Relaxed structures: HfSi on amorphous Al2O3

The learned potential PET-MAD made the oxide and the electrode by melting and quenching. DFT then relaxed the atoms toward forces of 0.1 eV/Å.

A periodic stack of oxide and electrode (Al58Hf34O87Si33), relaxed in r2SCAN:
212
Lattice="10.5 0 0 0 10.5 0 0 0 28.2085" pbc="T T T"
O 8.567 2.389 0.201
Al 1.254 3.026 0.262
O 0.529 6.651 0.266
O 6.165 6.711 0.423
O 8.62 8.329 0.382
Al 8.06 10.097 0.428
O 2.931 2.307 0.566
Al 4.406 1.247 0.669
O 8.748 5.823 0.664
O 0.545 1.287 1.123
O 10.41 3.906 1.138
Al 4.857 5.791 1.155
Al 7.306 7.645 1.349
O 2.168 9.164 1.359
O 3.24 6.315 1.536
O 6.647 9.239 1.519
Al 10.244 5.6 1.702
O 8.269 0.517 1.987
Al 8.867 2.212 1.95
O 5.366 1.147 2.176
O 5.567 4.979 2.507
O 7.531 3.293 2.566
Al 0.627 0.915 2.823
Al 6.611 10.405 2.818
O 0.908 6.185 2.929
O 7.237 6.941 2.977
Al 1.94 9.299 2.998
Al 7.46 5.064 3.071
Al 6.09 2.414 3.199
Al 2.605 6.381 3.162
O 9.21 5.345 3.312
O 10.088 2.214 3.378
O 0.18 9.731 3.378
O 2.275 0.516 3.487
O 2.593 7.981 3.942
O 6.915 1.143 4.145
Al 4.973 4.903 4.186
O 3.13 5.017 4.161
O 5.86 9.265 4.156
O 4.876 3.104 4.285
Al 10.41 6.036 4.417
Al 6.448 7.592 4.412
O 6.822 4.777 4.724
O 5.022 6.609 4.8
Al 10.395 2.91 5.027
Al 10.344 9.337 5.085
Al 2.291 0.741 5.277
O 0.571 4.612 5.296
O 0.197 7.579 5.28
O 1.29 2.077 5.559
O 4.02 0.867 5.74
O 8.793 2.644 5.747
Al 2.174 8.072 5.723
Al 5.082 9.916 5.686
Al 7.609 1.19 5.765
Al 2.336 4.697 5.777
O 1.472 9.725 5.8
O 8.964 10.171 5.809
O 7.438 7.642 5.882
Al 4.69 2.524 5.957
Al 7.524 3.887 6.053
O 3.96 8.647 6.22
O 2.648 6.421 6.322
O 6.404 2.54 6.398
Al 4.374 6.951 6.47
O 6.567 10.353 6.558
O 3.476 3.621 6.683
Al 7.84 9.149 6.752
O 8.175 5.023 7.203
O 5.69 6.272 7.356
Al 7.46 6.648 7.59
O 8.128 8.257 8.205
Hf 3.212 3.35 9.027
Hf 8.276 4.067 9.149
Hf 5.256 5.445 9.187
Si 0.439 3.848 9.445
Si 6.024 2.772 9.715
Si 3.461 7.497 9.675
Si 5.545 10.175 9.924
Si 2.068 5.503 9.985
Si 7.434 6.242 10.297
Hf 8.117 8.779 10.382
Si 1.735 1.698 10.572
Si 10.278 0.175 10.671
Si 0.304 8.301 10.996
Hf 2.762 9.705 10.96
Hf 9.894 5.781 11.302
Hf 7.704 1.259 11.385
Si 9.57 3.137 11.401
Si 4.047 4.677 11.402
Hf 4.211 1.903 11.578
Hf 5.367 7.45 11.611
Hf 6.8 4.339 12.101
Hf 1.647 3.839 12.232
Hf 2.331 6.887 12.206
Si 5.462 10.152 12.228
Si 8.028 7.103 12.548
Si 9.406 9.57 12.714
Hf 0.708 1.217 13.201
Si 1.276 9.042 13.308
Si 0.444 5.601 13.786
Hf 9.088 3.514 13.946
Hf 6.046 1.758 13.995
Hf 4.192 4.683 14.022
Si 6.372 6.312 14.018
Si 4.215 7.401 14.018
Hf 7.095 9.149 14.026
Si 8.603 0.927 14.089
Hf 3.652 9.969 14.125
Si 3.091 2.179 14.176
Hf 8.879 6.524 15.212
Hf 2.014 7.088 15.448
Hf 10.172 9.498 15.363
Hf 1.439 3.868 15.65
Si 10.194 1.744 15.835
Hf 6.59 4.397 15.851
Si 5.547 10.207 16.193
Hf 4.569 2.34 16.446
Hf 5.472 7.393 16.371
Hf 1.997 0.872 16.526
Si 9.123 3.95 16.529
Hf 7.646 1.43 16.608
Si 3.809 5.059 16.615
Si 7.839 8.996 16.622
Si 0.068 5.765 17.291
Si 1.106 8.595 17.585
Hf 9.834 0.03 18.217
Si 2.698 3.239 18.163
Si 6.883 5.858 18.247
Hf 3.579 9.504 18.176
Hf 0.035 2.885 18.431
Si 6.46 3.369 18.367
Hf 2.355 6.297 18.469
Hf 9.116 7.523 18.619
Hf 6.543 9.749 18.816
Si 4.849 7.308 19.007
Si 1.859 1.02 19.226
Si 7.881 1.61 19.361
Hf 4.638 1.736 19.508
O 1.926 6.293 20.503
Al 6.351 5.685 20.642
O 9.508 7.462 20.7
O 5.25 2.12 21.318
O 4.903 4.896 21.402
Al 3.46 5.946 21.442
O 6.646 7.285 21.374
Al 0.494 6.757 21.465
Al 6.416 0.625 21.812
O 7.357 4.662 21.829
Al 8.191 8.034 21.826
O 7.419 9.599 22.006
Al 5.881 3.522 22.263
O 10.403 5.206 22.26
O 3.888 7.439 22.363
Al 5.48 8.318 22.379
O 4.982 10.064 22.605
O 0.976 7.743 22.848
Al 8.726 5.122 22.856
O 2.532 5.382 22.881
O 6.929 1.963 23.01
O 8.776 7.006 23.273
O 3.971 2.195 23.56
Al 1.039 4.923 23.631
Al 2.55 7.091 23.68
Al 4.016 0.413 23.788
O 6.114 7.502 23.856
O 5.619 4.156 23.956
O 8.914 3.885 24.093
Al 7.94 2.45 24.345
O 2.278 0.655 24.413
O 1.11 3.348 24.425
Al 5.476 5.865 24.364
Al 10.17 7.498 24.406
Al 2.567 2.418 24.643
O 0.93 6.277 24.789
O 2.843 8.605 24.795
Al 5.168 2.565 24.922
O 3.876 6.313 24.925
O 10.402 9.31 24.866
O 9.275 1.514 25.099
O 4.993 0.645 25.244
Al 1.581 9.766 25.189
Al 7.107 7.838 25.363
O 7.481 9.602 25.407
Al 10.251 3.052 25.597
Al 9.06 10.295 25.626
O 6.789 2.5 25.691
O 6.579 6.107 25.756
O 3.674 3.054 25.88
Al 3.954 7.728 25.902
O 8.975 7.373 25.968
O 5.496 8.437 26.293
Al 5.805 10.176 26.468
O 9.802 4.356 26.616
O 0.772 2.171 26.907
O 1.626 10.008 26.963
Al 6.276 5.504 27.309
O 3.014 7.601 27.386
O 9.429 10.391 27.37
Al 6.948 2.357 27.497
O 6.878 0.496 27.615
Al 3.746 3.501 27.588
Al 0.452 0.623 27.704
O 7.199 4.159 27.686
Al 9.473 7.064 27.654
O 4.623 5.049 27.78
O 2.179 4.48 27.875
O 4.278 10.28 27.897
O 5.241 2.493 27.983
Al 2.854 9.275 28.038
Al 8.931 4.133 28.057
Al 2.205 6.212 28.181

A periodic stack of oxide and electrode (Al58Hf34O87Si33), relaxed in r2SCAN:
212
Lattice="10.5 0 0 0 10.5 0 0 0 27.2923" pbc="T T T"
O 10.158 0.877 0.016
O 7.357 2.378 0.213
O 2.605 1.725 0.363
O 7.026 7.431 0.397
O 2.43 9.783 0.574
Al 2.393 7.882 0.676
Al 8.502 1.138 0.813
O 4.308 7.928 0.902
Al 0.54 9.909 0.919
O 5.353 3.591 1.002
Al 7.196 4.051 1.098
O 0.472 3.104 1.294
Al 1.618 4.553 1.3
O 2.516 6.248 1.452
O 0.819 8.233 1.638
Al 2.69 0.709 1.771
O 0.148 5.36 2
Al 7.466 7.115 2.122
O 6.946 5.47 2.245
O 8.921 0.619 2.392
Al 4.403 3.272 2.437
O 8.225 3.463 2.411
O 1.097 0.392 2.468
Al 9.936 3.825 2.607
Al 4.742 8.105 2.594
O 2.884 4.149 2.674
Al 0.244 6.961 2.704
O 3.99 1.526 2.794
O 6.454 8.338 2.904
O 8.997 7.32 2.983
Al 2.913 5.872 3.115
Al 10.23 1.039 3.465
O 3.977 9.429 3.479
O 4.382 6.664 3.619
O 5.425 3.769 3.806
Al 7.399 4.406 3.851
O 1.564 6.629 3.923
O 10.395 2.758 3.951
Al 4.636 0.616 4.185
O 9.228 5.054 4.296
O 6.409 0.277 4.414
Al 6.683 9.055 4.534
O 7.003 6.003 4.815
Al 8.684 6.739 4.764
O 9.961 0.206 5.018
O 7.891 3.114 5.109
Al 5.367 6.471 5.219
Al 4.54 3.559 5.348
O 8.09 8.469 5.292
Al 3.674 8.916 5.27
O 10.241 7.45 5.439
O 5.341 8.255 5.429
Al 7.059 1.647 5.524
Al 9.828 3.769 5.459
O 3.604 0.137 5.57
O 5.31 1.989 5.703
Al 9.678 9.093 5.733
O 1.041 4.812 5.842
Al 1.266 6.597 5.764
O 3.024 2.799 5.883
O 4.444 5.181 5.988
O 2.579 7.853 6.083
O 0.17 2.487 6.604
Al 9.792 0.976 6.805
Al 3.898 1.397 6.838
Al 1.672 3.488 6.82
O 7.978 0.981 6.867
O 10.11 9.785 7.265
Si 9.41 5.037 8.08
Hf 4.349 5.163 8.178
O 2.507 3.97 8.343
Hf 2.89 7.956 8.292
Si 7.057 5.487 8.461
Si 0.511 6.845 8.615
Si 4.665 10.111 8.651
Si 6.195 3.265 8.823
Hf 7.192 0.848 8.881
Hf 5.991 7.823 9.061
Hf 10.247 9.412 9.292
Hf 3.774 2.169 9.467
Si 2.429 10.164 9.7
Si 9.887 1.343 10.049
Hf 1.793 5.019 10.13
Hf 8.716 6.765 10.079
Si 3.928 6.703 10.36
Si 7.726 9.289 10.39
Hf 8.588 3.583 10.466
Hf 5.852 4.983 10.966
Si 6.117 2.165 11.052
Si 1.049 2.712 11.059
Hf 1.585 7.873 11.186
Hf 4.749 9.803 11.37
Si 6.456 7.593 11.792
Si 9.528 8.659 11.873
Hf 1.204 0.299 12.089
Hf 8.382 0.716 12.283
Hf 3.62 2.786 12.339
Si 0.845 5.87 12.968
Hf 3.59 6.226 12.989
Hf 8.654 6.225 13.045
Hf 7.239 3.344 13.209
Si 5.769 1.028 13.353
Si 3.143 8.835 13.356
Hf 10.243 3.328 13.571
Si 6.061 5.616 13.595
Hf 0.521 8.495 14.047
Si 2.008 2.177 14.338
Si 10.425 0.677 14.457
Si 2.285 4.531 14.5
Hf 5.766 8.247 14.555
Hf 4.747 2.97 15.19
Si 8.554 7.738 15.244
Hf 2.77 0.001 15.428
Si 4.658 5.595 15.51
Si 5.492 0.355 15.721
Hf 7.943 1.713 15.708
Hf 7.49 5.166 15.892
Hf 0.118 6.107 15.863
Hf 2.892 7.434 15.911
Si 9.73 3.639 16.208
Si 7.532 9.642 16.207
Hf 10.125 9.721 16.799
Hf 1.92 3.434 16.874
Si 5.497 7.114 17.109
Si 4.408 9.363 17.319
Si 6.55 3.112 17.524
Si 1.657 0.881 17.795
Hf 4.306 1.613 17.841
Si 9.914 1.901 17.844
Si 1.883 5.93 18.069
Hf 4.589 4.8 18.248
Hf 7.893 7.648 18.161
Si 10.45 7.368 18.352
Hf 2.143 8.82 18.489
Si 7.373 5.112 18.672
Hf 9.978 4.597 18.769
O 4.734 1.738 20.088
O 7.802 8.448 20.126
Al 3.383 0.36 20.179
O 7.67 0.784 20.287
O 4.683 4.439 20.444
Al 9.05 2.087 20.46
O 2.248 9.488 20.48
O 10.274 3.552 20.614
O 10.122 0.684 20.801
Al 8.717 9.86 20.841
Al 6.04 0.824 20.928
O 2.394 1.746 20.956
Al 3.784 2.988 21.037
O 4.84 9.971 20.993
Al 7.54 6.927 21.073
O 5.667 7.079 21.299
Al 0.831 10.054 21.321
Al 1.198 2.979 21.455
O 10.163 8.764 21.51
Al 5.574 5.345 21.628
O 2.437 4.218 21.702
O 7.329 5.138 21.736
Al 4.837 8.499 21.928
O 8.566 2.482 22.325
O 6.266 1.387 22.553
O 8.315 10.005 22.595
O 8.14 7.376 22.732
O 4.194 2.839 22.843
Al 8.339 4.169 22.823
O 3.418 8.454 23.028
O 1.287 10.375 23.032
Al 9.419 8.591 23.127
O 0.864 2.64 23.178
Al 3.373 4.357 23.186
O 4.894 5.295 23.313
Al 7.923 1.054 23.376
O 5.787 8.871 23.382
O 9.761 4.801 23.705
Al 1.94 8.938 23.826
Al 5.28 1.887 23.965
Al 7.122 7.998 24.048
Al 0.654 1.154 24.081
O 0.445 8.039 24.075
Al 0.687 3.996 24.279
O 7.463 4.249 24.398
Al 4.385 9.358 24.432
O 9.502 0.751 24.538
O 2.258 4.855 24.455
O 4.206 0.629 24.586
O 6.807 1.048 24.866
Al 5.825 4.983 24.885
O 8.487 8.752 24.891
O 6.71 6.668 25.186
O 2.781 9.355 25.318
O 5.236 3.277 25.35
O 1.622 1.415 25.501
Al 8.953 4.511 25.461
O 10.366 3.448 25.775
Al 0.286 7.547 25.78
O 9.566 6.295 25.944
O 5.477 8.939 25.867
Al 9.222 10.136 25.93
Al 2.799 5.505 26.084
O 4.54 5.951 26.09
Al 3.086 0.548 26.204
Al 6.304 10.493 26.204
O 1.879 7.027 26.391
Al 7.944 6.602 26.477
O 10.417 9.02 26.667
Al 5.363 7.433 26.815
Al 5.633 2.502 26.916
O 7.804 4.877 26.905
O 4.981 0.868 27.007
Al 0.982 2.419 26.981
O 2.136 4.192 26.976
O 7.829 10.307 27.062

A periodic stack of oxide and electrode (Al58Hf34O87Si33), relaxed in r2SCAN:
212
Lattice="10.5 0 0 0 10.5 0 0 0 28.2305" pbc="T T T"
O 3.209 1.462 0.348
O 8.558 8.113 0.34
O 0.012 10.242 0.354
O 6.001 0.046 0.571
O 8.117 1.635 0.578
O 5.87 7.247 0.558
Al 6.703 8.796 0.614
Al 6.702 5.771 0.884
Al 9.602 0.919 1.141
Al 9.618 6.885 1.093
Al 3.695 5.836 1.324
Al 2.122 1.08 1.706
O 5.305 4.904 1.682
Al 2.024 8.35 1.66
O 8.197 6.051 1.868
Al 7.023 0.727 1.982
O 0.463 1.696 2.016
O 0.633 7.21 1.998
O 2.456 4.837 2.231
O 3.384 7.322 2.331
O 2.276 9.957 2.348
O 6.885 9.351 2.422
O 6.126 2.103 2.561
O 8.77 0.586 2.714
Al 5.763 3.705 3.039
O 2.744 1.813 3.194
Al 1.222 5.859 3.246
Al 2.746 3.554 3.485
Al 10.184 1.12 3.6
O 10.069 5.233 3.593
Al 8.361 5.704 3.578
O 7.154 4.406 3.956
Al 6.869 8.65 4.024
Al 2.499 0.124 4.099
O 4.348 3.99 4.114
Al 3.666 7.514 4.188
O 8.168 7.365 4.255
O 5.527 7.53 4.404
O 0.676 10.389 4.421
O 1.617 4.336 4.547
O 1.828 7.035 4.452
O 9.883 2.468 4.633
O 3.522 9.236 4.617
Al 10.429 4.133 5.033
O 6.928 9.946 5.381
O 2.807 0.829 5.695
Al 7.323 4.152 5.779
Al 4.258 4.594 5.809
O 8.814 5.213 5.762
O 3.818 6.345 5.766
O 5.342 2.141 5.933
Al 8.713 7.029 5.928
O 10.204 7.911 6.109
Al 0.338 9.648 6.068
Al 6.717 1.14 6.159
Al 5.511 6.952 6.157
Al 1.436 7.195 6.21
O 7.899 2.511 6.294
O 5.918 5.101 6.298
Al 9.648 2.034 6.413
Al 3.481 9.678 6.417
O 1.892 8.878 6.646
O 9.826 0.372 6.72
Al 3.823 1.819 6.73
O 0.211 3.408 6.731
O 7.232 7.509 6.745
O 3.196 3.537 6.802
O 4.938 8.582 6.936
Al 6.664 9.157 7.091
O 1.286 5.831 7.321
Al 1.631 4.068 7.563
O 3.961 0.346 7.737
O 6.723 0.321 7.758
Hf 4.929 9.868 9.281
Hf 0.797 5.993 9.506
Si 5.502 3.492 9.635
Hf 7.096 1.356 9.653
Si 1.154 8.546 9.831
Si 7.882 3.92 9.883
Si 1.738 3.461 10.015
Si 1.499 1.135 10.108
Si 3.184 7.421 10.245
Si 7.629 9.357 10.337
Si 9.426 7.64 10.555
Hf 4.004 1.817 10.861
Hf 9.744 2.666 11.146
Si 6.27 5.211 11.069
Hf 5.745 7.649 11.11
Hf 3.641 4.942 11.222
Hf 10.241 10.159 11.287
Hf 3.024 9.722 11.692
Si 0.81 4.73 11.887
Hf 8.673 5.493 12.007
Si 5.672 10.492 11.964
Si 8.003 0.605 12.173
Hf 6.568 2.829 12.374
Hf 0.907 7.497 12.473
Si 3.585 7.215 12.704
Hf 1.702 2.285 12.848
Hf 8.121 8.41 12.922
Si 4.051 3.302 13.324
Si 5.403 8.685 13.693
Si 1.287 10.045 13.71
Hf 5.535 5.527 13.782
Hf 9.691 1.328 14.01
Hf 2.272 5.369 14.076
Hf 4.089 0.695 14.196
Si 9.719 6.309 14.419
Hf 8.171 3.994 14.713
Hf 7.058 0.246 14.782
Si 0.537 3.42 15.043
Si 5.739 2.723 15.128
Hf 2.956 8.348 15.177
Hf 9.999 8.827 15.492
Hf 6.995 7.372 15.649
Hf 3.087 3.32 15.927
Si 4.036 5.96 16.045
Hf 1.478 0.677 16.138
Si 5.219 9.394 16.217
Si 9.19 0.639 16.541
Si 8.858 5.591 16.693
Hf 1.13 5.955 16.864
Hf 6.317 4.556 17.125
Hf 4.574 1.181 17.401
Si 7.222 1.881 17.361
Hf 9.773 3.104 17.367
Si 1.464 8.673 17.432
Hf 7.438 9.562 17.83
Si 9.68 7.851 18.078
Si 3.691 4.91 18.167
Hf 4.609 7.572 18.184
Si 1.784 2.111 18.318
Si 7.239 6.896 18.399
Hf 10.316 0.006 18.867
Si 2.531 10.36 18.854
Si 1.431 4.305 19.156
Si 5.168 3.016 19.309
Si 7.75 3.441 19.316
Hf 9.398 5.503 19.384
Hf 5.74 5.472 20.037
O 4.296 7.018 20.29
O 9.479 0.763 20.638
Al 8.474 9.711 20.909
O 10.346 8.94 21.228
Al 8.222 1.938 21.291
O 9.467 5.889 21.444
Al 3.796 7.801 21.786
O 7.381 0.359 21.881
O 6.663 5.792 21.908
O 1.437 1.328 22.027
Al 8.148 4.582 22.033
O 2.602 9.004 22.015
Al 1.123 9.898 22.016
O 4.787 1.11 22.063
O 9.431 3.115 22.083
Al 9.731 7.519 22.065
O 5.4 8.611 22.081
O 7.036 3.132 22.241
O 8.142 8.28 22.176
Al 3.127 1.55 22.432
O 3.632 3.312 22.546
Al 6.652 7.446 22.472
Al 5.848 10.269 22.517
Al 5.404 2.747 22.578
Al 0.474 2.722 22.725
O 3.744 6.402 23.065
O 1.163 4.432 23.176
Al 2.939 4.761 23.324
O 0.018 7.138 23.651
O 0.579 9.802 23.75
O 8.552 5.139 23.774
Al 10.335 5.397 23.966
O 3.008 0.876 24.079
O 6.329 7.17 24.214
O 5.607 10.133 24.278
O 0.461 2.123 24.425
O 5.435 2.422 24.354
Al 4.692 6.283 24.729
Al 1.429 0.483 24.784
Al 7.37 5.879 24.851
Al 0.703 8.29 24.884
Al 4.529 0.981 24.995
O 3.648 4.77 24.969
O 5.989 5.017 25.455
O 10.465 4.804 25.64
Al 4.964 3.555 25.658
Al 5.537 9.08 25.737
O 4.347 7.689 25.841
O 1.957 9.338 25.753
O 1.546 6.856 25.884
Al 0.125 2.957 25.96
O 3.743 2.319 26.15
O 8.378 6.474 26.159
O 10.043 8.812 26.211
O 1.132 1.076 26.542
O 4.643 10.462 26.492
O 9.022 3.149 26.708
Al 2.816 7.726 26.787
Al 8.529 8.155 26.802
O 6.944 8.89 26.768
Al 9.069 5.01 26.986
Al 1.339 5.456 27.04
O 1.421 3.605 27.142
Al 2.4 2.173 27.18
O 5.921 2.534 27.208
Al 0.868 9.722 27.207
Al 7.565 2.871 27.717
Al 4.967 1.084 27.821
O 2.892 6.088 27.929
O 7.566 4.646 28.019
O 10.288 5.787 28.044
O 2.1 8.662 28.143

A periodic stack of oxide and electrode (Al58Hf34O87Si33), relaxed in r2SCAN:
212
Lattice="10.5 0 0 0 10.5 0 0 0 27.0333" pbc="T T T"
O 7.986 3.145 0.011
Al 4.947 5.183 0.414
Al 7.796 6.935 0.388
O 6.025 6.528 0.517
O 8.296 0.519 0.563
O 5.275 3.358 0.612
O 3.255 5.525 0.941
O 4.642 0.686 1.011
O 3.851 8.425 1.003
Al 2.269 7.454 1.162
O 7.184 8.631 1.204
Al 3.024 10.102 1.245
Al 0.938 2.061 1.329
O 0.774 6.261 1.26
Al 6.901 3.224 1.423
O 1.839 3.562 1.538
Al 5.478 8.044 1.689
O 1.574 9.055 1.88
O 2.287 1.092 1.988
O 8.55 6.757 2.084
Al 8.597 0.884 2.346
O 6.953 1.694 2.345
O 10.114 1.863 2.438
O 6.807 4.569 2.453
Al 2.214 5.119 2.471
O 9.291 9.729 2.485
Al 5.469 0.778 2.599
Al 10.164 6.239 2.645
Al 8.221 8.384 2.722
O 5.475 9.555 2.827
O 2.624 6.879 2.978
Al 2.926 2.429 3.091
O 5.73 7.144 3.231
Al 0.347 9.207 3.17
O 3.466 4.146 3.347
O 0.656 5.077 3.584
O 4.405 1.629 3.697
Al 6.625 5.706 3.728
O 10.115 7.661 3.732
Al 0.003 1.505 4.207
O 1.587 2.357 4.25
O 8.701 1.213 4.276
O 7.659 8.392 4.418
Al 5.905 8.907 4.435
Al 3.073 7.338 4.616
O 0.374 10.262 4.558
O 8.012 5.74 4.931
Al 4.042 4.498 4.983
O 6.086 0.144 5.086
O 5.677 5.039 5.128
O 4.364 8.451 5.222
Al 1.07 5.21 5.318
Al 8.983 7.266 5.263
O 2.817 5.734 5.386
Al 7.495 1.13 5.543
Al 4.84 1.576 5.552
O 1.975 8.303 5.647
O 6.585 2.64 5.678
O 3.731 3.029 5.824
O 3.024 0.623 5.987
Al 2.101 2.251 5.998
Al 7.151 4.343 6.046
O 0.003 6.393 5.971
O 0.174 1.606 6.135
Al 10.079 10.321 6.267
Al 3.259 9.402 6.358
O 1.108 3.872 6.476
O 9.517 8.555 6.462
Al 0.706 7.815 6.828
O 8.484 0.543 6.934
O 8.661 3.924 6.969
Al 10.129 2.956 7.179
O 0.764 9.782 7.549
Si 5.301 0.963 8.005
Si 6.877 7.394 8.374
Hf 1.878 0.758 8.552
Hf 1.707 4.032 8.752
Si 4.082 9.559 8.763
Si 3.913 2.652 8.852
Hf 9.227 8.53 8.872
Hf 8.006 0.9 8.992
Si 6.08 5.216 8.997
Hf 8.716 4.532 9.099
Si 0.141 6.328 9.25
Hf 1.763 8.484 9.39
Si 10.287 2.336 9.575
Si 6.686 9.254 9.962
Hf 4.661 7.394 10.204
Si 2.21 6.117 10.438
Si 6.758 3.383 10.538
Hf 5.301 1.174 10.652
Hf 4.209 4.406 10.804
Si 2.592 2.067 10.895
Hf 7.507 6.84 11.024
Hf 0.291 0.214 11.113
Si 8.559 9.372 11.439
Hf 0.733 4.06 11.5
Hf 3.113 9.986 11.674
Hf 8.616 2.011 11.852
Hf 10.369 7.286 12.034
Si 8.768 4.787 12.355
Si 5.448 6.292 12.63
Hf 6 9.055 12.73
Hf 2.842 7.044 12.918
Si 4.798 0.989 13.217
Hf 5.934 3.559 13.176
Si 2.902 4.142 13.185
Si 1.239 9.365 13.441
Hf 1.073 1.869 13.703
Si 7.117 0.996 13.923
Hf 9.13 9.741 14.126
Hf 0.456 5.111 14.21
Hf 7.813 6.455 14.243
Si 3.527 2.413 14.626
Hf 8.578 3.193 14.634
Si 4.997 7.563 14.732
Hf 3.419 9.935 14.93
Si 0.735 0.04 15.556
Hf 3.81 5.232 15.589
Hf 0.863 7.656 15.687
Si 6.62 4.56 15.802
Hf 6.472 9.494 15.902
Hf 5.659 1.98 16.098
Si 0.245 3.112 16.136
Si 8.269 0.977 16.184
Si 8.718 7.864 16.346
Si 3.6 7.854 16.727
Si 1.427 5.122 16.771
Hf 2.377 1.723 16.856
Hf 9.3 5.357 17.245
Hf 5.979 6.811 17.324
Si 1.919 9.52 17.339
Si 7.932 3.067 17.406
Hf 9.811 10.043 17.76
Si 5.396 4.332 17.892
Si 7.711 8.659 18.349
Si 4.588 2.2 18.442
Hf 4.243 10.058 18.379
Hf 7.03 0.745 18.619
O 9.488 5.642 19.409
Si 5.879 8.424 19.652
O 0.007 0.255 19.822
O 3.09 0.042 20.279
Al 10.358 6.993 20.284
O 1.34 8.055 20.385
Al 1.442 9.838 20.351
O 7.886 1.385 20.487
Al 9.159 4.479 20.712
Al 3.809 1.667 20.791
Al 9.622 1.376 20.851
O 10.326 3.08 20.858
O 1.004 5.742 21.144
O 9.231 8.011 21.112
O 5.213 2.797 21.206
O 6.204 7.753 21.233
O 2.807 3.146 21.276
O 7.671 3.941 21.446
Al 6.869 2.435 21.466
Al 1.302 3.97 21.5
Al 2.253 7.051 21.661
O 3.535 5.787 21.836
Al 4.304 4.17 21.943
O 3.649 8.208 21.902
Al 7.803 8.115 22.026
O 9.283 5.419 22.232
O 1.527 10.182 22.177
Al 4.927 6.942 22.321
O 4.124 0.849 22.501
O 5.775 5.281 22.463
Al 3.275 9.809 22.495
O 9.502 0.807 22.605
Al 7.57 5.248 22.869
O 6.756 1.694 23.09
O 1.047 4.284 23.212
Al 0.169 5.881 23.232
O 7.318 9.368 23.214
O 7.676 6.969 23.34
O 1.34 7.277 23.314
Al 0.536 0.404 23.42
Al 7.95 0.46 23.542
Al 5.033 1.875 23.632
O 4.495 3.546 23.648
O 5.252 6.998 24.16
O 3.284 9.263 24.243
O 1.252 1.804 24.283
Al 5.293 5.077 24.39
O 7.106 4.686 24.604
Al 6.784 8.013 24.556
Al 0.6 3.454 24.679
Al 1.716 8.377 24.748
O 9.939 5.691 24.797
O 0.76 9.902 24.844
O 9.44 3.019 25.076
O 8.266 0.44 25.24
O 4.869 1.176 25.258
Al 4.319 9.94 25.52
Al 8.52 4.438 25.698
O 5.932 9.295 25.711
Al 1.598 0.903 25.806
O 4.267 4.868 25.848
O 1.177 4.485 26.047
O 8.008 8.029 25.95
O 1.511 7.419 26.244
Al 8.936 1.708 26.36
O 2.828 2.415 26.446
Al 0.244 6.036 26.414
O 2.813 10.295 26.502
Al 7.567 9.706 26.586
O 0.267 1.496 26.841
Al 4.476 1.96 26.826
Al 2.676 4.158 26.827
O 8.959 5.649 26.945
